Relaxed structures: Fm-3m Cu(111) on Fd-3m Bi2Ru2O7(111)

9 cells of Cu(111) on 1 of Bi2Ru2O7(111), with [01-1] along [10-1]; the film is strained by −4.1% and −4.1% in the plane and +2.5% along its normal. The learned potential PET-MAD placed the film on the substrate, for up to three pairs of terminations. DFT then relaxed up to 6 Å on each side of the interface, with the rest of the substrate held and the rest of the film rigid, and the same atoms of each slab alone.

The interface (Bi8Cu54O28Ru8), relaxed in r2SCAN+rVV10:
98
Lattice="7.2593 0 0 -3.6296 6.2867 0 0 0 35.84" pbc="T T F"
O 0.074 2.598 6.646
O -1.335 5.053 6.627
O 1.497 5.06 6.605
Bi 3.403 6.183 6.645
Ru -1.693 3.223 7.011
O 5.162 1.256 7.07
Ru 1.819 3.17 7.072
O 3.666 3.843 7.058
Ru 0.018 6.275 7.071
O 2.302 1.332 7.527
O 3.614 6.281 8.725
O -1.49 3.326 8.918
O 1.535 3.338 8.964
O 0.022 5.948 8.964
Bi 1.84 1.062 9.788
Ru 0.012 4.2 9.897
Bi 5.561 1.068 10.05
Bi 3.681 4.293 10.062
O 3.661 2.12 10.544
O -0.034 2.484 10.933
O -1.491 5.014 10.937
O 1.513 5.06 10.939
O 5.795 0.86 12.387
O 3.636 4.582 12.378
O 1.481 0.85 12.496
Ru 0.016 2.105 12.882
Bi 3.553 2.053 12.895
Ru -1.79 5.247 12.886
Ru 1.819 5.244 12.884
O -1.482 3.333 13.405
O 1.509 3.335 13.398
O 0.017 5.922 13.384
O -0.039 1.719 14.82
O 2.217 5.395 14.797
O -2.102 5.455 14.839
O 3.589 2.1 15.151
Ru 0 0.003 15.837
Bi -1.696 3.043 15.775
Bi 1.853 3.322 15.856
Bi -0.181 6.253 15.888
O 1.519 0.854 16.808
O 5.775 0.896 16.792
O 3.601 4.554 16.802
O -0.082 4.184 17.227
Cu 1.193 0.692 18.72
Cu 5.975 0.699 18.704
Cu 3.575 4.835 18.716
Cu -0.051 2.779 18.831
Cu -1.259 4.862 18.834
Cu 1.154 4.868 18.835
Cu 3.584 0.686 18.958
Cu 2.374 2.767 18.952
Cu 4.775 2.766 18.959
Cu -0.056 1.373 20.83
Cu -2.479 5.569 20.833
Cu 2.366 5.572 20.83
Cu 2.35 1.369 20.983
Cu 4.797 1.369 20.982
Cu -1.259 3.476 20.969
Cu 1.146 3.476 20.97
Cu 3.572 3.488 20.982
Cu -0.057 5.559 20.973
Cu 1.148 2.068 23.049
Cu 6.004 2.068 23.047
Cu 2.365 4.176 23.047
Cu 1.163 6.258 23.049
Cu 3.576 6.263 22.979
Cu 3.576 2.072 23.061
Cu -0.054 4.167 23.069
Cu 4.786 4.176 23.05
Cu -1.271 6.258 23.05
Cu 1.175 0.663 25.161
Cu 3.595 0.663 25.161
Cu 6.015 0.663 25.161
Cu -0.034 2.759 25.161
Cu 2.385 2.759 25.161
Cu 4.805 2.759 25.161
Cu -1.244 4.854 25.161
Cu 1.176 4.854 25.161
Cu 3.595 4.854 25.161
Cu -0.03 1.353 27.244
Cu 2.39 1.353 27.244
Cu 4.809 1.353 27.244
Cu -1.24 3.449 27.244
Cu 1.18 3.449 27.244
Cu 3.6 3.449 27.244
Cu -2.45 5.545 27.244
Cu -0.03 5.545 27.244
Cu 2.39 5.545 27.244
Cu 1.18 2.053 29.335
Cu 3.6 2.053 29.335
Cu 6.019 2.053 29.335
Cu -0.03 4.148 29.335
Cu 2.39 4.148 29.335
Cu 4.81 4.148 29.335
Cu -1.24 6.244 29.335
Cu 1.18 6.244 29.335
Cu 3.6 6.244 29.335

The strained slab of Fm-3m Cu(111) alone (Cu54), relaxed in r2SCAN+rVV10:
54
Lattice="7.2593 0 0 -3.6296 6.2867 0 0 0 24" pbc="T T F"
Cu 1.144 0.674 6.715
Cu 3.564 0.674 6.715
Cu 5.984 0.674 6.715
Cu -0.066 2.769 6.715
Cu 2.354 2.769 6.715
Cu 4.774 2.769 6.715
Cu -1.276 4.865 6.715
Cu 1.144 4.865 6.715
Cu 3.564 4.865 6.715
Cu -0.069 1.375 8.821
Cu 2.351 1.375 8.821
Cu 4.771 1.375 8.821
Cu -1.279 3.47 8.821
Cu 1.141 3.47 8.821
Cu 3.561 3.47 8.821
Cu -2.489 5.566 8.821
Cu -0.069 5.566 8.821
Cu 2.351 5.566 8.821
Cu 1.139 2.075 10.93
Cu 3.559 2.075 10.93
Cu 5.979 2.075 10.93
Cu -0.071 4.171 10.93
Cu 2.349 4.171 10.93
Cu 4.769 4.171 10.93
Cu -1.281 6.266 10.93
Cu 1.139 6.266 10.93
Cu 3.559 6.266 10.93
Cu 1.148 0.674 13.04
Cu 3.568 0.674 13.04
Cu 5.988 0.674 13.04
Cu -0.062 2.77 13.04
Cu 2.358 2.77 13.04
Cu 4.778 2.77 13.04
Cu -1.271 4.865 13.04
Cu 1.148 4.865 13.04
Cu 3.568 4.865 13.04
Cu -0.057 1.365 15.124
Cu 2.362 1.365 15.124
Cu 4.782 1.365 15.124
Cu -1.267 3.46 15.124
Cu 1.153 3.46 15.124
Cu 3.572 3.46 15.124
Cu -2.477 5.556 15.124
Cu -0.057 5.556 15.124
Cu 2.362 5.556 15.124
Cu 1.153 2.064 17.214
Cu 3.573 2.064 17.214
Cu 5.992 2.064 17.214
Cu -0.057 4.159 17.214
Cu 2.363 4.159 17.214
Cu 4.783 4.159 17.214
Cu -1.267 6.255 17.214
Cu 1.153 6.255 17.214
Cu 3.573 6.255 17.214

The interface (Bi8Cu54O28Ru8), relaxed in r2SCAN+rVV10:
98
Lattice="7.2593 0 0 -3.6296 6.2867 0 0 0 36" pbc="T T F"
O 2.199 1.258 6.626
O 5.033 1.269 6.554
O 0.179 4.093 6.688
O 3.65 3.831 6.779
Bi 0.355 2.033 7.414
Ru 3.763 1.996 7.532
Bi 1.903 5.022 7.648
Bi -1.75 4.957 7.657
O -3.47 6.219 8.36
O 2.077 2.939 8.627
O 3.639 0.505 8.729
O 5.077 2.94 8.683
O -1.434 5.004 10.069
O 1.457 5.019 10.101
O -0.003 2.451 10.191
Bi 0.03 0.156 10.523
Ru 3.637 0 10.566
Ru 5.424 3.129 10.603
Ru 1.812 3.15 10.613
O 3.622 3.689 11.032
O 2.121 1.221 11.069
O 5.122 1.224 11.092
O -1.48 3.333 12.542
O 1.466 3.359 12.509
O -0.019 5.874 12.498
O 0.029 0.013 12.871
Bi 1.862 1.033 13.535
Ru 0.022 4.184 13.547
Bi 5.464 1.069 13.575
Bi 3.656 4.189 13.569
O 3.651 2.106 14.506
O 0.016 2.458 14.52
O -1.484 5.076 14.508
O 1.528 5.065 14.487
O 3.65 4.6 15.924
O 1.52 0.867 16.001
O 5.779 0.869 15.988
Ru 1.833 5.247 16.422
Ru -0.017 2.097 16.466
Ru -1.836 5.215 16.463
Bi 3.5 1.993 16.659
O 1.533 3.324 16.835
O -1.281 3.451 16.924
O 0.014 5.943 16.872
Cu 3.037 5.894 18.654
Cu 1.756 3.752 18.777
Cu 0.538 5.877 18.797
Cu -0.733 3.728 18.87
Cu 0.582 1.652 19.066
Cu -1.871 5.895 19.082
Cu 5.433 1.618 19.152
Cu 4.151 3.82 19.151
Cu 3.007 1.694 19.308
Cu 1.854 5.212 20.824
Cu 0.629 3.124 21.024
Cu -0.568 5.198 21.032
Cu -0.576 0.997 21.181
Cu 1.818 1.002 21.246
Cu 4.269 0.98 21.227
Cu -1.79 3.11 21.152
Cu 3.023 3.134 21.231
Cu 4.246 5.215 21.18
Cu -0.56 2.433 23.238
Cu -1.767 4.524 23.24
Cu 0.655 4.529 23.153
Cu 0.637 0.326 23.293
Cu 3.063 0.318 23.278
Cu 5.486 0.317 23.255
Cu 1.84 2.431 23.277
Cu 4.274 2.426 23.278
Cu 3.052 4.531 23.252
Cu 0.632 1.736 25.368
Cu 3.052 1.736 25.368
Cu 5.471 1.736 25.368
Cu -0.578 3.832 25.368
Cu 1.842 3.832 25.368
Cu 4.261 3.832 25.368
Cu -1.788 5.928 25.368
Cu 0.632 5.928 25.368
Cu 3.052 5.928 25.368
Cu -0.583 1.03 27.451
Cu 1.837 1.03 27.451
Cu 4.256 1.03 27.451
Cu -1.793 3.126 27.451
Cu 0.627 3.126 27.451
Cu 3.047 3.126 27.451
Cu -3.003 5.221 27.451
Cu -0.583 5.221 27.451
Cu 1.837 5.221 27.451
Cu 0.627 0.332 29.542
Cu 3.047 0.332 29.542
Cu 5.467 0.332 29.542
Cu -0.582 2.427 29.542
Cu 1.837 2.427 29.542
Cu 4.257 2.427 29.542
Cu -1.792 4.523 29.542
Cu 0.627 4.523 29.542
Cu 3.047 4.523 29.542
